Relaxed structures: Fm-3m MgS(100) on Pbca ZnAs(001)

6 cells of MgS(100) on 2 of ZnAs(001), with [011] along [010]; the film is strained by +3.0% and −1.5% in the plane and −0.3% along its normal. The learned potential PET-MAD placed the film on the substrate, for up to three pairs of terminations. DFT then relaxed up to 6 Å on each side of the interface, with the rest of the substrate held and the rest of the film rigid, and the same atoms of each slab alone.

The interface (48 As, 42 Mg, 42 S and 48 Zn atoms), relaxed in r2SCAN+rVV10:
180
Lattice="0 7.2148 0 -11.3219 0 0 0 0 51.84" pbc="T T F"
As -6.434 0.39 6.566
As -0.773 0.39 6.566
As -7.722 4 6.564
As -2.061 4 6.564
Zn -5.731 2.583 7.118
Zn -0.07 2.583 7.118
Zn -8.428 6.191 7.114
Zn -2.767 6.191 7.114
As -9.241 3.061 8.224
As -3.58 3.061 8.224
As -10.578 6.665 8.226
As -4.917 6.665 8.226
Zn -8.017 1.008 8.529
Zn -2.356 1.008 8.529
Zn -6.15 4.617 8.527
Zn -0.489 4.617 8.527
Zn -11.046 0.868 10.204
Zn -5.385 0.868 10.204
Zn -8.767 4.474 10.206
Zn -3.106 4.474 10.206
As -6.458 3.087 10.469
As -0.797 3.087 10.469
As -7.694 6.692 10.47
As -2.034 6.692 10.47
As -9.269 0.534 11.982
As -3.608 0.534 11.982
As -10.545 4.141 11.982
As -4.884 4.141 11.982
Zn -8.271 2.771 12.223
Zn -2.61 2.771 12.223
Zn -5.881 6.379 12.223
Zn -0.22 6.379 12.223
Zn -11.102 2.771 13.978
Zn -5.441 2.771 13.978
Zn -8.712 6.379 13.978
Zn -3.051 6.379 13.978
As -6.438 0.534 14.219
As -0.777 0.534 14.219
As -7.714 4.141 14.219
As -2.053 4.141 14.219
As -9.269 3.074 15.748
As -3.608 3.074 15.748
As -10.545 6.681 15.748
As -4.884 6.681 15.748
Zn -8.271 0.836 15.988
Zn -2.61 0.836 15.988
Zn -5.881 4.444 15.988
Zn -0.22 4.444 15.988
Zn -11.102 0.836 17.744
Zn -5.441 0.836 17.744
Zn -8.712 4.444 17.744
Zn -3.051 4.444 17.744
As -6.438 3.074 17.984
As -0.777 3.074 17.984
As -7.714 6.681 17.984
As -2.053 6.681 17.984
As -9.269 0.534 19.513
As -3.608 0.534 19.513
As -10.545 4.141 19.513
As -4.884 4.141 19.513
Zn -8.271 2.771 19.753
Zn -2.61 2.771 19.753
Zn -5.881 6.379 19.753
Zn -0.22 6.379 19.753
Zn -11.102 2.771 21.509
Zn -5.441 2.771 21.509
Zn -8.712 6.379 21.509
Zn -3.051 6.379 21.509
As -6.438 0.534 21.749
As -0.777 0.534 21.749
As -7.714 4.141 21.749
As -2.053 4.141 21.749
As -3.621 3.06 23.238
As -10.532 6.667 23.238
As -9.234 3.079 23.308
As -4.919 6.687 23.308
Zn -2.627 0.85 23.482
Zn -0.204 4.457 23.482
Zn -8.242 0.818 23.614
Zn -5.911 4.425 23.614
Zn -11.188 0.924 25.096
Zn -2.967 4.531 25.096
Zn -5.483 0.96 25.229
Zn -8.673 4.568 25.229
As -0.753 3.16 25.504
As -2.08 6.768 25.504
As -6.403 3.147 25.781
As -7.753 6.755 25.782
As -9.601 0.68 26.89
As -3.673 0.685 26.902
As -10.484 4.293 26.903
As -4.555 4.287 26.89
Zn -8.531 2.778 27.206
Zn -2.524 2.776 27.167
Zn -5.625 6.385 27.207
Zn -0.31 6.383 27.168
S -1.502 2.611 29.438
S -1.336 6.218 29.438
Mg -10.656 0.681 29.637
Mg -3.324 0.729 29.616
Mg -10.838 4.337 29.616
Mg -3.508 4.287 29.636
S -8.857 2.567 29.735
S -5.306 6.175 29.734
S -5.303 2.474 29.793
S -8.861 6.082 29.794
Mg -7.124 0.723 29.94
Mg -7.039 4.331 29.94
S -3.27 0.733 32.241
S -10.872 0.779 32.221
Mg -1.448 2.564 32.235
S -10.893 4.34 32.242
S -3.291 4.386 32.219
Mg -1.393 6.171 32.235
Mg -5.186 2.529 32.299
Mg -8.963 2.568 32.337
Mg -8.977 6.136 32.3
Mg -5.2 6.175 32.337
S -7.101 0.738 32.407
S -7.062 4.345 32.407
Mg -10.855 0.747 34.888
Mg -7.082 0.747 34.888
Mg -3.308 0.747 34.888
S -8.969 2.55 34.888
S -5.194 2.55 34.888
S -1.421 2.55 34.888
Mg -10.855 4.354 34.888
Mg -7.082 4.354 34.888
Mg -3.308 4.354 34.888
S -8.969 6.158 34.888
S -5.194 6.158 34.888
S -1.421 6.158 34.888
S -10.855 0.747 37.472
S -7.082 0.747 37.472
S -3.308 0.747 37.472
Mg -8.969 2.55 37.472
Mg -5.194 2.55 37.472
Mg -1.421 2.55 37.472
S -10.855 4.354 37.472
S -7.082 4.354 37.472
S -3.308 4.354 37.472
Mg -8.969 6.158 37.472
Mg -5.194 6.158 37.472
Mg -1.421 6.158 37.472
Mg -10.855 0.747 40.055
Mg -7.082 0.747 40.055
Mg -3.308 0.747 40.055
S -8.969 2.55 40.055
S -5.194 2.55 40.055
S -1.421 2.55 40.055
Mg -10.855 4.354 40.055
Mg -7.082 4.354 40.055
Mg -3.308 4.354 40.055
S -8.969 6.158 40.055
S -5.194 6.158 40.055
S -1.421 6.158 40.055
S -10.856 0.744 42.607
S -7.082 0.744 42.607
S -3.308 0.744 42.607
S -10.856 4.351 42.607
S -7.082 4.351 42.607
S -3.308 4.351 42.607
Mg -8.968 2.55 42.684
Mg -5.194 2.55 42.684
Mg -1.42 2.55 42.684
Mg -8.968 6.157 42.684
Mg -5.194 6.157 42.684
Mg -1.42 6.157 42.684
Mg -10.858 0.746 45.105
Mg -7.084 0.746 45.105
Mg -3.31 0.746 45.105
Mg -10.858 4.353 45.105
Mg -7.084 4.353 45.105
Mg -3.31 4.353 45.105
S -8.97 2.547 45.285
S -5.196 2.547 45.285
S -1.422 2.547 45.285
S -8.97 6.154 45.285
S -5.196 6.154 45.285
S -1.422 6.154 45.285

The strained slab of Fm-3m MgS(100) alone (42 Mg and 42 S atoms), relaxed in r2SCAN+rVV10:
84
Lattice="0 7.2148 0 -11.3219 0 0 0 0 28.8" pbc="T T F"
S -8.973 2.564 6.57
S -5.199 2.564 6.57
S -1.425 2.564 6.57
S -8.973 6.171 6.57
S -5.199 6.171 6.57
S -1.425 6.171 6.57
Mg -10.86 0.761 6.756
Mg -7.086 0.761 6.756
Mg -3.312 0.761 6.756
Mg -10.86 4.369 6.756
Mg -7.086 4.369 6.756
Mg -3.312 4.369 6.756
Mg -8.972 2.566 9.187
Mg -5.198 2.566 9.187
Mg -1.424 2.566 9.187
Mg -8.972 6.174 9.187
Mg -5.198 6.174 9.187
Mg -1.424 6.174 9.187
S -10.859 0.762 9.251
S -7.085 0.762 9.251
S -3.311 0.762 9.251
S -10.859 4.37 9.251
S -7.085 4.37 9.251
S -3.311 4.37 9.251
Mg -10.857 0.766 11.817
Mg -7.083 0.766 11.817
Mg -3.309 0.766 11.817
S -8.97 2.57 11.817
S -5.197 2.57 11.817
S -1.423 2.57 11.817
Mg -10.857 4.373 11.817
Mg -7.083 4.373 11.817
Mg -3.309 4.373 11.817
S -8.97 6.177 11.817
S -5.197 6.177 11.817
S -1.423 6.177 11.817
S -10.857 0.766 14.4
S -7.083 0.766 14.4
S -3.309 0.766 14.4
Mg -8.97 2.57 14.4
Mg -5.197 2.57 14.4
Mg -1.423 2.57 14.4
S -10.857 4.373 14.4
S -7.083 4.373 14.4
S -3.309 4.373 14.4
Mg -8.97 6.177 14.4
Mg -5.197 6.177 14.4
Mg -1.423 6.177 14.4
Mg -10.857 0.766 16.983
Mg -7.083 0.766 16.983
Mg -3.309 0.766 16.983
S -8.97 2.57 16.983
S -5.197 2.57 16.983
S -1.423 2.57 16.983
Mg -10.857 4.373 16.983
Mg -7.083 4.373 16.983
Mg -3.309 4.373 16.983
S -8.97 6.177 16.983
S -5.197 6.177 16.983
S -1.423 6.177 16.983
S -10.858 0.763 19.535
S -7.084 0.763 19.535
S -3.31 0.763 19.535
S -10.858 4.37 19.535
S -7.084 4.37 19.535
S -3.31 4.37 19.535
Mg -8.97 2.569 19.613
Mg -5.196 2.569 19.613
Mg -1.422 2.569 19.613
Mg -8.97 6.176 19.613
Mg -5.196 6.176 19.613
Mg -1.422 6.176 19.613
Mg -10.86 0.765 22.033
Mg -7.086 0.765 22.033
Mg -3.312 0.765 22.033
Mg -10.86 4.372 22.033
Mg -7.086 4.372 22.033
Mg -3.312 4.372 22.033
S -8.972 2.566 22.214
S -5.198 2.566 22.214
S -1.424 2.566 22.214
S -8.972 6.173 22.214
S -5.198 6.173 22.214
S -1.424 6.173 22.214
